Relaxed surfaces of BaAu2S2 (I41/amd)

Miller indices refer to the conventional cell with roughly a = 6.5 Å, c = 12.8 Å. A slab's termination, or an adsorbate's site, needn't be the most stable one. Unless it was free, the lattice is the bulk crystal's, which may come from another functional.

A (103) slab (24 Au, 12 Ba and 24 S atoms), relaxed in r2SCAN with the first 22 atoms held:
60
Lattice="12.1107 0 0 3.4842 12.5157 0 0 0 26.5186" pbc="T T F"
Au 2.487 4.365 11.473
Au 4.229 10.623 11.473
S 3.752 0.641 11.886
S 5.494 6.899 11.886
Ba 8.957 2.564 12.813
S 9.807 5.698 12.78
Ba 10.699 8.821 12.813
S 11.549 11.956 12.78
Au 5.059 1.963 13.259
Au 5.93 5.092 13.259
Au 11.985 5.092 13.259
Au 6.801 8.221 13.259
Au 7.672 11.35 13.259
Au 13.727 11.35 13.259
Ba 1.16 1.363 13.706
S 2.052 4.486 13.739
Ba 2.902 7.621 13.706
S 3.794 10.744 13.739
S 6.365 3.285 14.632
S 8.107 9.543 14.632
Au 9.372 5.82 15.046
Au 11.114 12.077 15.046
S 12.861 11.934 8.133
S 10.913 5.497 8.421
Au 8.308 1.397 8.875
S 2.986 4.257 9.201
S 4.837 10.468 9.232
Ba 1.902 1.242 9.384
Ba 3.57 7.449 9.445
Au 5.167 3.63 9.593
Au 6.991 9.801 9.746
Au 12.982 10.238 9.736
Au 10.771 0.379 9.78
Au 11.311 3.736 9.825
Au 12.121 6.893 9.785
S 7.364 3.141 10.049
Ba 8.357 6.194 10.056
S 9.176 9.15 10.139
Ba 9.71 12.093 10.299
S 13.322 8.387 11.099
S 11.714 1.923 11.217
S 10.514 2.003 15.302
S 12.39 8.055 15.419
Ba 3.891 4.349 16.22
S 4.426 7.292 16.38
S 2.754 0.785 16.469
Ba 5.244 10.248 16.463
Au 10.917 0.19 16.694
Au 11.457 3.547 16.738
Au 13.591 9.549 16.734
Au 12.73 6.204 16.783
Au 6.61 6.641 16.772
Au 4.95 0.296 16.925
Ba 8.215 2.684 17.135
Ba 10.032 8.993 17.073
S 8.765 5.974 17.287
S 10.615 12.185 17.318
Au 1.809 2.53 17.643
S 14.799 10.945 18.098
S 12.851 4.508 18.386

A (103) slab (12 Au, 6 Ba and 12 S atoms), relaxed in r2SCAN with the first 12 atoms held:
30
Lattice="6.4958 0 0 -3.2479 11.6671 0 0 0 26.1051" pbc="T T F"
S 1.624 10.676 11.059
Au 1.624 1.226 11.473
S 4.872 3.443 11.886
S -1.624 7.92 12.78
Ba 1.624 7.942 12.813
Au 0 4.347 13.259
Au 3.248 4.347 13.259
Au -1.624 10.18 13.259
S 1.624 0.774 13.739
Ba 4.872 0.752 13.706
S 1.624 5.251 14.632
Au -1.624 7.468 15.046
S -1.624 8.824 8.314
S 1.624 1.447 9.126
Au 1.624 7.781 9.257
Ba 4.872 1.536 9.443
Au 1.624 3.7 9.549
Au -0.08 9.851 9.683
Au 3.328 9.851 9.683
Ba -1.624 6.236 10.267
S 1.624 5.812 10.403
S 1.624 9.674 15.259
S 4.872 2.348 16.279
Ba 1.624 2.338 16.486
Au 4.872 4.599 16.733
Au -0.039 10.497 16.658
Au 3.287 10.497 16.658
Ba 1.624 7.298 17.11
S -1.624 6.854 17.278
S -1.624 11.329 18.086

A (100) slab (32 Au, 16 Ba and 32 S atoms), relaxed in r2SCAN:
80
Lattice="12.8344 0 0 0 12.9916 0 0 0 28.7916" pbc="T T F"
Au 8.659 4.848 9.029
Au 4.175 8.143 9.029
S 1.413 1.664 9.245
S 11.421 11.328 9.245
S 11.08 4.92 9.342
S 1.755 8.071 9.342
Au 6.417 6.496 9.386
S 8.079 1.602 9.544
Au 6.485 3.266 9.477
S 4.785 4.851 9.482
S 8.05 8.14 9.482
Au 6.35 9.725 9.477
S 4.755 11.39 9.544
Au 6.417 0 9.565
Ba 11.195 1.504 9.632
Ba 1.614 4.764 9.642
Ba 11.22 8.228 9.642
Ba 1.64 11.487 9.632
Au 3.137 1.662 10.782
Au 9.697 11.33 10.782
Au 9.98 4.909 11.442
Au 2.855 8.083 11.442
S 4.811 1.651 12.406
S 8.023 11.341 12.406
Ba 7.989 1.603 12.731
Ba 4.882 4.871 12.733
Ba 7.953 8.121 12.733
Ba 4.846 11.388 12.731
Au 0 0 12.791
S 11.176 1.613 12.808
Au 12.796 3.261 12.773
S 1.641 4.861 12.787
Au 0 6.496 12.757
S 11.194 8.131 12.787
Au 0.039 9.73 12.773
S 1.659 11.379 12.808
S 8.167 4.873 12.94
S 4.667 8.118 12.94
Au 3.285 1.644 14.13
Au 9.549 11.348 14.13
Au 9.702 4.852 14.661
Au 3.132 8.14 14.661
S 1.75 1.623 15.851
S 11.084 11.369 15.851
Au 6.417 0 16.035
S 8.058 1.635 16.004
Au 6.379 3.234 16.019
S 4.758 4.883 15.983
Au 6.417 6.496 16
S 8.076 8.109 15.983
Au 6.456 9.757 16.019
S 4.777 11.356 16.004
Ba 11.299 1.625 16.059
Ba 1.572 4.893 16.06
Ba 11.263 8.099 16.06
Ba 1.536 11.367 16.059
S 11.228 4.845 16.386
S 1.606 8.147 16.386
Au 3.563 1.587 17.35
Au 9.272 11.405 17.35
Au 9.554 4.834 18.009
Au 3.28 8.157 18.009
Ba 8.031 1.732 19.15
Ba 4.803 11.259 19.15
S 1.662 4.894 19.247
Ba 4.777 4.991 19.16
Au 0 6.496 19.227
Ba 8.057 8 19.16
S 11.172 8.098 19.247
S 11.202 1.645 19.309
Au 0.068 3.23 19.315
Au 12.767 9.762 19.315
S 1.633 11.347 19.309
Au 0 0 19.406
S 4.662 1.576 19.45
S 8.172 11.416 19.45
S 7.83 4.832 19.547
S 5.004 8.159 19.547
Au 2.242 1.647 19.762
Au 10.592 11.344 19.762

A (001) slab (16 Au, 8 Ba and 16 S atoms), relaxed in r2SCAN:
40
Lattice="9.1865 0 0 0 9.1865 0 0 0 28.7136" pbc="T T F"
S 0.979 1.318 7.905
S 5.911 5.572 7.905
Ba 8.038 3.445 8.219
Au 9.043 0.183 9.569
Au 2.114 2.441 9.569
Au 4.776 4.449 9.569
Au 7.034 6.707 9.569
S 3.445 8.038 11.1
Ba 5.651 1.057 11.173
S 3.445 3.445 11.187
S 8.038 3.445 11.248
Ba 1.239 5.833 11.173
S 8.038 8.038 11.187
Au 4.557 6.926 12.8
Au 2.333 9.15 12.8
Au 0.022 2.275 12.851
Au 6.868 4.615 12.851
S 5.784 1.19 14.253
S 1.106 5.699 14.253
Ba 3.445 3.445 14.357
Ba 8.038 8.038 14.357
S 1.19 1.106 14.461
S 5.699 5.784 14.461
Au 4.615 0.022 15.862
Au 6.926 2.333 15.914
Au 9.15 4.557 15.914
Au 2.275 6.868 15.862
Ba 1.057 1.239 17.54
S 3.445 3.445 17.527
Ba 5.833 5.651 17.54
S 3.445 8.038 17.465
S 8.038 8.038 17.527
S 8.038 3.445 17.613
Au 4.449 2.114 19.145
Au 2.441 4.776 19.145
Au 0.183 7.034 19.145
Au 6.707 9.043 19.145
Ba 3.445 8.038 20.494
S 5.572 0.979 20.809
S 1.318 5.911 20.809

A (105) slab (40 Au, 20 Ba and 40 S atoms), relaxed in r2SCAN with the first 38 atoms held:
100
Lattice="12.9916 0 0 -3.2479 17.4615 0 0 0 27.7362" pbc="T T F"
S 1.624 8.341 11.816
S 8.12 8.341 11.816
Ba 1.624 15.547 12.376
Ba 8.12 15.547 12.376
S -1.624 15.562 12.413
S 4.872 15.562 12.413
Au 0 1.696 12.674
Au 3.248 1.696 12.674
Au 6.496 1.696 12.674
Au 9.744 1.696 12.674
Au -1.624 10.427 12.674
Au 4.872 10.427 12.674
S 4.872 5.292 12.936
S 11.368 5.292 12.936
Ba 1.624 5.306 12.973
Ba 8.12 5.306 12.973
S 1.624 12.512 13.533
S 8.12 12.512 13.533
Au 4.872 7.406 13.868
Au 11.368 7.406 13.868
S 1.624 2.3 14.203
S 8.12 2.3 14.203
S -1.624 9.521 14.8
Ba 1.624 9.506 14.763
S 4.872 9.521 14.8
Ba 8.12 9.506 14.763
Au 4.872 4.386 15.062
Au 11.368 4.386 15.062
Au 0 13.116 15.062
Au 3.248 13.116 15.062
Au 6.496 13.116 15.062
Au 9.744 13.116 15.062
S 1.624 16.712 15.323
S 8.12 16.712 15.323
Ba -1.624 16.726 15.36
Ba 4.872 16.726 15.36
S 1.624 6.471 15.92
S 8.12 6.471 15.92
S 5.105 17.209 8.034
S 1.821 0.024 8.172
Ba 8.367 17.027 8.402
Ba 1.842 17.058 8.409
S 4.869 7.178 8.738
S 11.366 7.15 8.754
Au 8.18 1.842 8.976
Au 1.661 2.112 9.18
S 2.201 14.242 9.339
S 8.731 14.228 9.343
Au 8.554 5.819 9.531
Au 6.484 14.187 9.718
Au -0.046 14.291 9.706
Ba 11.504 4.222 10.027
Ba 4.653 4.35 9.965
S 1.558 4.234 10.054
S 7.812 3.755 10.162
Au 4.958 16.452 10.247
Au 6.485 7.713 10.275
Au 3.295 7.762 10.314
Au 9.882 7.936 10.325
Au -1.545 16.561 10.304
Au -0.065 7.726 10.358
S -1.609 11.309 10.538
Ba 1.68 11.251 10.524
S 4.887 11.312 10.54
Ba 8.173 11.265 10.542
S 4.877 1.12 11.116
S 11.368 1.103 11.119
Au -1.733 13.382 11.572
Au 4.765 13.375 11.585
Au 4.773 1.439 16.143
Au 11.254 1.445 16.128
S -1.622 13.699 16.619
S 4.878 13.705 16.618
S 4.915 3.501 17.197
Ba 8.205 3.528 17.204
S 11.402 3.498 17.195
Ba 1.714 3.581 17.212
Au 6.374 6.883 17.429
Au -0.046 7.064 17.418
Au 3.312 7.075 17.384
Au 1.647 15.729 17.442
Au 9.762 7.096 17.457
S 8.351 11.086 17.542
Au 8.133 15.856 17.506
S 1.656 10.587 17.678
Ba 4.72 10.569 17.714
Ba -1.445 10.487 17.759
Au 6.426 0.522 18.028
Au -0.029 0.65 18.002
Au 7.734 8.992 18.207
S 2.212 0.563 18.396
S 8.672 0.564 18.408
Au 1.677 12.708 18.56
Au 8.202 12.997 18.781
S 4.869 7.647 18.99
S 11.372 7.653 18.993
Ba -1.504 15.231 19.33
Ba 4.969 15.229 19.344
S 1.71 14.799 19.572
S 8.192 15.097 19.723
